Relaxed surfaces of Co3MoN4 (Pmn21)

Miller indices refer to the conventional cell with roughly a = 6.3 Å, b = 5.4 Å, c = 5.1 Å. A slab's termination, or an adsorbate's site, needn't be the most stable one. Unless it was free, the lattice is the bulk crystal's, which may come from another functional.

A (110) slab (36 Co, 12 Mo and 48 N atoms), relaxed in r2SCAN with the first 40 atoms held:
96
Lattice="5.2635 0 0 0 16.6115 0 0 0 26.2729" pbc="T T F"
Co 0.001 6.469 10.709
N 3.269 6.466 10.683
Co 0.001 14.775 10.709
N 3.269 14.772 10.683
Co 2.633 2.945 11.427
Co 2.633 11.25 11.427
N 0.637 2.947 11.452
N 0.637 11.253 11.452
N 3.271 1.127 11.801
Co 5.248 1.121 11.763
N 3.271 9.432 11.801
Co 5.248 9.427 11.763
N 0.635 5.842 12.447
Co 2.618 5.874 12.43
N 0.635 14.148 12.447
Co 2.618 14.18 12.43
Mo 0.001 4.099 12.8
N 3.378 4.105 12.801
Mo 0.001 12.405 12.8
N 3.378 12.411 12.801
N 0.746 0.51 13.472
Mo 2.633 0.515 13.473
N 0.746 8.816 13.472
Mo 2.633 8.821 13.473
Co 5.25 7.047 13.843
N 3.267 7.079 13.826
N 3.267 15.384 13.826
Co 5.25 15.352 13.843
N 0.639 3.488 14.472
Co 2.616 3.493 14.51
N 0.639 11.794 14.472
Co 2.616 11.799 14.51
Co 0.001 1.67 14.846
N 3.269 1.668 14.821
Co 0.001 9.976 14.846
N 3.269 9.973 14.821
N 0.637 6.454 15.589
Co 2.633 6.452 15.564
N 0.637 14.76 15.589
Co 2.633 14.757 15.564
N 0.833 7.741 7.373
N 0.833 16.046 7.373
N 3.358 5.807 7.673
Co 2.716 7.573 7.656
N 3.358 14.112 7.673
Co 2.716 15.879 7.656
Co 5.176 6.189 7.756
Co 5.176 14.495 7.756
N 0.664 2.32 8.319
N 0.664 10.626 8.319
Mo 0.088 0.601 8.607
Mo 0.088 8.907 8.607
N 3.426 0.646 8.663
Co 2.489 2.261 8.663
N 3.426 8.952 8.663
Co 2.489 10.567 8.663
N 0.754 5.325 9.292
Mo 2.651 5.301 9.312
N 0.754 13.631 9.292
Mo 2.651 13.607 9.312
Co 0.025 3.548 9.675
N 3.332 3.568 9.713
Co 0.025 11.854 9.676
N 3.332 11.873 9.713
N 0.637 8.296 10.35
N 0.637 16.601 10.35
Co 2.607 8.292 10.364
Co 2.607 16.598 10.364
N 3.269 4.625 15.923
Co 5.238 4.628 15.909
N 3.269 12.931 15.923
Co 5.238 12.934 15.908
N 0.7 1.047 16.56
Co 2.656 1.067 16.597
N 0.7 9.353 16.56
Co 2.656 9.372 16.597
Mo 0.019 7.619 16.961
N 3.385 7.595 16.981
Mo 0.019 15.925 16.961
N 3.385 15.901 16.981
Co 5.121 2.354 17.61
N 0.794 3.969 17.61
Co 5.121 10.66 17.61
N 0.794 12.274 17.61
Mo 2.72 4.013 17.666
Mo 2.72 12.319 17.666
N 3.296 2.295 17.954
N 3.296 10.6 17.954
Co 2.544 6.731 18.517
Co 2.544 15.037 18.517
Co 0.084 5.347 18.617
N 0.726 7.114 18.6
Co 0.084 13.653 18.617
N 0.726 15.419 18.6
N 3.465 5.18 18.9
N 3.465 13.486 18.9

A (120) slab (36 Co, 12 Mo and 48 N atoms), relaxed in r2SCAN with the first 46 atoms held:
96
Lattice="5.2635 0 0 0 13.742 0 0 0 30.4171" pbc="T T F"
Mo 0.001 0.355 11.677
N 0.635 2.123 11.864
Co 2.618 2.158 11.858
N 3.271 5.741 12.329
Co 5.248 5.748 12.291
N 0.637 7.582 12.545
Co 2.633 7.587 12.52
Co 0.001 11.164 12.896
N 3.269 11.169 12.871
N 0.639 13.011 13.087
Co 2.616 13.004 13.125
N 3.267 2.887 13.552
Co 5.25 2.851 13.558
N 0.746 4.65 13.737
Mo 2.633 4.655 13.739
Mo 0.001 8.275 14.177
N 3.378 8.28 14.18
N 0.635 10.043 14.365
Co 2.618 10.079 14.358
N 3.271 13.661 14.83
Co 5.248 13.668 14.792
N 0.637 1.761 15.045
Co 2.633 1.766 15.021
Co 0.001 5.343 15.396
N 3.269 5.348 15.372
N 0.639 7.189 15.588
Co 2.616 7.182 15.626
N 3.267 10.807 16.052
Co 5.25 10.772 16.059
N 0.746 12.57 16.237
Mo 2.633 12.575 16.24
Mo 0.001 2.454 16.678
N 3.378 2.458 16.68
N 0.635 4.222 16.865
Co 2.618 4.257 16.859
N 3.271 7.84 17.33
Co 5.248 7.846 17.292
N 0.637 9.681 17.546
Co 2.633 9.686 17.521
Co 0.001 13.263 17.897
N 3.269 13.268 17.872
N 0.639 1.367 18.088
Co 2.616 1.361 18.126
N 3.267 4.986 18.553
Co 5.25 4.95 18.559
Mo 2.633 6.754 18.74
N 3.416 3.517 7.275
Co 5.237 3.767 7.552
N 0.853 5.402 7.617
Co 2.745 5.203 7.775
N 3.294 0.7 8.556
N 0.846 2.481 8.696
Mo 2.776 2.483 8.681
Co 5.087 0.91 8.818
Mo 0.104 6.168 9.126
N 3.441 6.205 9.173
N 0.68 7.895 9.38
Co 2.509 7.751 9.671
N 3.325 11.533 9.895
Co 5.179 11.778 10.036
Co 2.702 13.365 10.004
N 0.736 13.468 10.015
Co 0.015 3.226 10.365
N 3.271 3.232 10.377
N 0.645 5.067 10.608
Co 2.625 5.06 10.607
Co 0.02 8.683 11.024
N 3.329 8.701 11.064
N 0.742 10.5 11.201
Mo 2.646 10.472 11.214
N 3.373 0.364 11.691
N 0.742 6.745 18.726
Mo 0.015 10.378 19.203
N 3.374 10.351 19.216
N 0.697 12.149 19.353
Co 2.651 12.167 19.393
N 3.276 2.041 19.809
Co 5.257 2.049 19.81
N 0.639 3.876 20.04
Co 2.647 3.882 20.052
N 3.368 7.382 20.403
Co 0.07 7.485 20.413
Co 2.548 9.073 20.381
N 0.694 9.317 20.522
Co 5.141 13.1 20.746
N 3.312 12.956 21.037
N 0.809 0.903 21.244
Mo 2.736 0.94 21.291
Co 2.455 6.199 21.599
Mo 0.144 4.625 21.736
N 3.478 4.628 21.721
N 0.663 6.408 21.861
Co 0.113 1.906 22.642
N 3.485 1.706 22.801
Co 2.605 3.341 22.865
N 0.784 3.591 23.142

A (001) slab (24 Co, 8 Mo and 32 N atoms), relaxed in r2SCAN with the first 32 atoms held:
64
Lattice="5.4236 0 0 0.1057 12.6713 0 0 0 23.237" pbc="T T F"
Mo 0.916 0 9.938
Co 3.622 1.6 9.922
Co 0.905 3.175 9.939
Co 3.67 4.761 9.923
Mo 0.968 6.335 9.938
Co 3.675 7.936 9.922
Co 0.958 9.511 9.939
Co 3.722 11.097 9.923
N 4.566 0.007 10.574
N 1.796 1.547 10.577
N 1.825 4.777 10.572
N 4.619 6.342 10.574
N 1.849 7.883 10.577
N 1.878 11.113 10.572
N 4.53 3.172 10.684
N 4.583 9.507 10.684
Co 1.828 1.568 12.554
Mo 4.534 3.168 12.57
Co 1.833 4.742 12.555
Co 4.598 6.328 12.57
Co 1.881 7.903 12.554
Mo 4.587 9.504 12.57
Co 1.886 11.078 12.555
Co 4.651 12.664 12.57
N 3.654 1.621 13.208
N 0.884 3.161 13.206
N 3.677 4.726 13.204
N 3.707 7.957 13.208
N 0.937 9.497 13.206
N 3.73 11.062 13.204
N 0.973 6.332 13.315
N 1.026 12.667 13.315
Co 1.905 1.854 7.54
Co 1.958 8.189 7.538
Co 1.694 4.861 7.614
Co 4.764 6.249 7.611
Co 1.746 11.197 7.612
Co 4.816 12.584 7.611
N 3.686 1.507 7.873
N 0.865 3.296 7.906
N 3.515 4.91 7.937
N 3.739 7.843 7.872
N 0.919 9.632 7.908
N 3.567 11.245 7.936
N 1.056 0.22 7.991
Mo 4.428 3.244 7.97
N 1.11 6.555 7.991
Mo 4.481 9.579 7.971
Co 3.62 1.641 15.209
Co 0.884 3.165 15.22
Co 3.671 4.698 15.21
Co 3.673 7.977 15.209
Co 0.938 9.501 15.219
Co 3.724 11.033 15.21
Mo 0.945 6.334 15.259
Mo 0.998 12.669 15.259
N 4.578 3.151 15.557
N 4.631 9.487 15.557
N 4.516 0.001 15.658
N 1.804 1.569 15.682
N 1.845 4.756 15.656
N 4.569 6.337 15.658
N 1.857 7.905 15.682
N 1.898 11.092 15.656
